Relaxed structures from a DFT study of SiBr3Cl adsorbed on Si-terminated TiSi(210) (axes b < c < a)

They can include metastable forms and reference structures, such as a clean host or a free molecule. Learned potentials proposed many of the starting structures, and made any amorphous part.

A slab (Br3ClSi33Ti32), relaxed in rev-vdW-DF2 with the first 36 atoms held:
69
Lattice="10.9641 0 0 -4.5495 8.8918 0 0 0 27.5" pbc="T T F"
Si -0.157 1.901 6
Si 4.657 3.206 6
Si -2.432 6.347 6
Si 2.382 7.652 6
Ti 2.087 3.151 6.142
Ti 6.984 4.295 6.142
Ti -0.188 7.597 6.142
Ti 4.709 8.741 6.142
Ti 1.447 0.019 6.636
Ti 6.344 1.162 6.636
Ti -0.828 4.465 6.636
Ti 4.069 5.608 6.636
Si 3.774 1.107 6.778
Si 8.588 2.413 6.778
Si 1.499 5.553 6.778
Si 6.313 6.859 6.778
Si 8.401 0.67 8.426
Si 2.251 1.975 8.426
Si 6.126 5.116 8.426
Si -0.024 6.421 8.426
Ti -0.319 1.92 8.568
Ti 4.578 3.064 8.568
Ti -2.594 6.366 8.568
Ti 2.303 7.51 8.568
Ti 7.73 3.234 9.062
Ti 1.663 4.377 9.062
Ti 5.455 7.68 9.062
Ti -0.612 8.823 9.062
Si 6.182 1.181 9.204
Si -0.907 4.322 9.204
Si 3.907 5.627 9.204
Si -3.182 8.768 9.204
Si -0.155 0.744 10.852
Si 3.72 3.885 10.852
Si -2.43 5.19 10.852
Si 1.445 8.331 10.852
Ti 8.229 0.699 11.032
Ti 2.173 1.82 11.038
Ti 5.955 5.143 11.043
Ti -0.101 6.266 11.036
Ti 5.322 1.998 11.506
Ti -0.748 3.14 11.496
Ti 3.042 6.447 11.511
Ti -3.026 7.585 11.505
Si 1.52 4.344 11.622
Si 5.344 7.588 11.63
Si -0.756 8.789 11.622
Si 7.622 3.132 11.65
Ti -2.493 5.083 13.347
Ti 1.308 8.36 13.349
Ti -0.212 0.63 13.373
Ti 3.586 3.926 13.353
Si 1.31 2.728 13.52
Si 6.171 3.922 13.52
Si -0.963 7.167 13.522
Si 3.896 8.372 13.505
Ti 2.927 0.818 13.762
Ti 0.669 5.275 13.763
Ti 5.586 6.349 13.769
Ti 7.864 1.915 13.861
Si -0.93 3.211 14.14
Si 5.199 1.842 14.159
Si 2.961 6.293 14.192
Si -3.204 7.607 14.171
Br 7.497 1.661 16.593
Br 0.001 0.557 16.869
Si 9.415 1.831 17.822
Br -0.902 3.94 17.942
Cl 8.97 1.14 19.696

A slab (Br3ClSi33Ti32), relaxed in rev-vdW-DF2 with the first 36 atoms held:
69
Lattice="10.9641 0 0 -4.5495 8.8918 0 0 0 27.5" pbc="T T F"
Si -0.157 1.901 6
Si 4.657 3.206 6
Si -2.432 6.347 6
Si 2.382 7.652 6
Ti 2.087 3.151 6.142
Ti 6.984 4.295 6.142
Ti -0.188 7.597 6.142
Ti 4.709 8.741 6.142
Ti 1.447 0.019 6.636
Ti 6.344 1.162 6.636
Ti -0.828 4.465 6.636
Ti 4.069 5.608 6.636
Si 3.774 1.107 6.778
Si 8.588 2.413 6.778
Si 1.499 5.553 6.778
Si 6.313 6.859 6.778
Si 8.401 0.67 8.426
Si 2.251 1.975 8.426
Si 6.126 5.116 8.426
Si -0.024 6.421 8.426
Ti -0.319 1.92 8.568
Ti 4.578 3.064 8.568
Ti -2.594 6.366 8.568
Ti 2.303 7.51 8.568
Ti 7.73 3.234 9.062
Ti 1.663 4.377 9.062
Ti 5.455 7.68 9.062
Ti -0.612 8.823 9.062
Si 6.182 1.181 9.204
Si -0.907 4.322 9.204
Si 3.907 5.627 9.204
Si -3.182 8.768 9.204
Si -0.155 0.744 10.852
Si 3.72 3.885 10.852
Si -2.43 5.19 10.852
Si 1.445 8.331 10.852
Ti 8.231 0.691 11.045
Ti 2.172 1.824 11.034
Ti 5.956 5.149 11.034
Ti -0.103 6.27 11.035
Ti 5.319 2 11.491
Ti -0.747 3.141 11.503
Ti 3.049 6.452 11.516
Ti -3.023 7.588 11.505
Si 7.629 3.129 11.641
Si 1.519 4.35 11.618
Si -0.757 8.794 11.619
Si 5.348 7.583 11.666
Ti 3.577 3.924 13.343
Ti -2.486 5.086 13.348
Ti -0.215 0.647 13.357
Si 6.163 3.922 13.447
Ti 1.312 8.379 13.352
Si 1.31 2.733 13.518
Si -0.967 7.179 13.519
Si 3.901 8.393 13.554
Ti 2.927 0.83 13.756
Ti 0.664 5.279 13.759
Ti 7.856 1.948 13.856
Ti 5.597 6.338 13.872
Si 5.2 1.853 14.139
Si -0.919 3.201 14.164
Si 2.941 6.305 14.188
Si -3.208 7.653 14.17
Br 5.399 5.409 16.585
Br 7.506 2.299 16.84
Cl -2.063 5.512 17.047
Si 7.236 4.437 17.524
Br 6.934 4.37 19.716

A slab (Br3ClSi33Ti32), relaxed in rev-vdW-DF2 with the first 36 atoms held:
69
Lattice="10.9641 0 0 -4.5495 8.8918 0 0 0 27.5" pbc="T T F"
Si -0.157 1.901 6
Si 4.657 3.206 6
Si -2.432 6.347 6
Si 2.382 7.652 6
Ti 2.087 3.151 6.142
Ti 6.984 4.295 6.142
Ti -0.188 7.597 6.142
Ti 4.709 8.741 6.142
Ti 1.447 0.019 6.636
Ti 6.344 1.162 6.636
Ti -0.828 4.465 6.636
Ti 4.069 5.608 6.636
Si 3.774 1.107 6.778
Si 8.588 2.413 6.778
Si 1.499 5.553 6.778
Si 6.313 6.859 6.778
Si 8.401 0.67 8.426
Si 2.251 1.975 8.426
Si 6.126 5.116 8.426
Si -0.024 6.421 8.426
Ti -0.319 1.92 8.568
Ti 4.578 3.064 8.568
Ti -2.594 6.366 8.568
Ti 2.303 7.51 8.568
Ti 7.73 3.234 9.062
Ti 1.663 4.377 9.062
Ti 5.455 7.68 9.062
Ti -0.612 8.823 9.062
Si 6.182 1.181 9.204
Si -0.907 4.322 9.204
Si 3.907 5.627 9.204
Si -3.182 8.768 9.204
Si -0.155 0.744 10.852
Si 3.72 3.885 10.852
Si -2.43 5.19 10.852
Si 1.445 8.331 10.852
Ti 8.23 0.697 11.043
Ti 2.174 1.82 11.036
Ti 5.954 5.145 11.032
Ti -0.102 6.266 11.038
Ti 5.317 2.001 11.511
Ti -0.751 3.139 11.504
Ti 3.048 6.444 11.506
Ti -3.023 7.586 11.498
Si 7.619 3.142 11.63
Si 1.519 4.343 11.622
Si 5.348 7.578 11.65
Si -0.755 8.79 11.622
Ti -0.218 0.637 13.348
Ti 3.583 3.913 13.349
Ti -2.487 5.075 13.375
Ti 1.311 8.371 13.353
Si 1.312 2.721 13.521
Si 6.17 3.925 13.503
Si -0.965 7.174 13.521
Si 3.897 8.368 13.52
Ti 2.944 0.829 13.763
Ti 7.86 1.903 13.768
Ti 0.652 5.263 13.763
Ti 5.589 6.36 13.86
Si -3.205 7.658 14.145
Si 5.236 1.847 14.192
Si -0.929 3.159 14.169
Si 2.924 6.288 14.159
Br 5.208 6.085 16.59
Br -2.288 4.975 16.855
Si 7.123 6.23 17.829
Cl -3.236 8.18 17.922
Br 6.653 5.495 19.861

A slab (Br3ClSi33Ti32), relaxed in rev-vdW-DF2 with the first 36 atoms held:
69
Lattice="10.9641 0 0 -4.5495 8.8918 0 0 0 27.5" pbc="T T F"
Si -0.157 1.901 6
Si 4.657 3.206 6
Si -2.432 6.347 6
Si 2.382 7.652 6
Ti 2.087 3.151 6.142
Ti 6.984 4.295 6.142
Ti -0.188 7.597 6.142
Ti 4.709 8.741 6.142
Ti 1.447 0.019 6.636
Ti 6.344 1.162 6.636
Ti -0.828 4.465 6.636
Ti 4.069 5.608 6.636
Si 3.774 1.107 6.778
Si 8.588 2.413 6.778
Si 1.499 5.553 6.778
Si 6.313 6.859 6.778
Si 8.401 0.67 8.426
Si 2.251 1.975 8.426
Si 6.126 5.116 8.426
Si -0.024 6.421 8.426
Ti -0.319 1.92 8.568
Ti 4.578 3.064 8.568
Ti -2.594 6.366 8.568
Ti 2.303 7.51 8.568
Ti 7.73 3.234 9.062
Ti 1.663 4.377 9.062
Ti 5.455 7.68 9.062
Ti -0.612 8.823 9.062
Si 6.182 1.181 9.204
Si -0.907 4.322 9.204
Si 3.907 5.627 9.204
Si -3.182 8.768 9.204
Si -0.155 0.744 10.852
Si 3.72 3.885 10.852
Si -2.43 5.19 10.852
Si 1.445 8.331 10.852
Ti 8.23 0.697 11.044
Ti 2.174 1.821 11.037
Ti 5.954 5.145 11.032
Ti -0.102 6.266 11.038
Ti 5.317 2.001 11.511
Ti -0.751 3.14 11.507
Ti 3.048 6.445 11.506
Ti -3.023 7.585 11.498
Si 7.618 3.141 11.629
Si 1.519 4.343 11.623
Si -0.755 8.79 11.623
Si 5.348 7.579 11.651
Ti -0.218 0.639 13.35
Ti 3.583 3.914 13.35
Ti -2.487 5.078 13.361
Ti 1.312 8.372 13.353
Si 1.308 2.723 13.526
Si 6.172 3.926 13.504
Si -0.964 7.174 13.524
Si 3.898 8.369 13.523
Ti 2.944 0.831 13.763
Ti 7.863 1.907 13.771
Ti 0.653 5.266 13.764
Ti 5.594 6.359 13.86
Si -3.203 7.654 14.147
Si 5.237 1.846 14.191
Si -0.934 3.174 14.181
Si 2.927 6.288 14.16
Br 5.228 6.066 16.591
Cl -2.38 5.085 17.019
Si 7.126 6.257 17.846
Br -3.183 8.365 17.928
Br 6.634 5.527 19.875
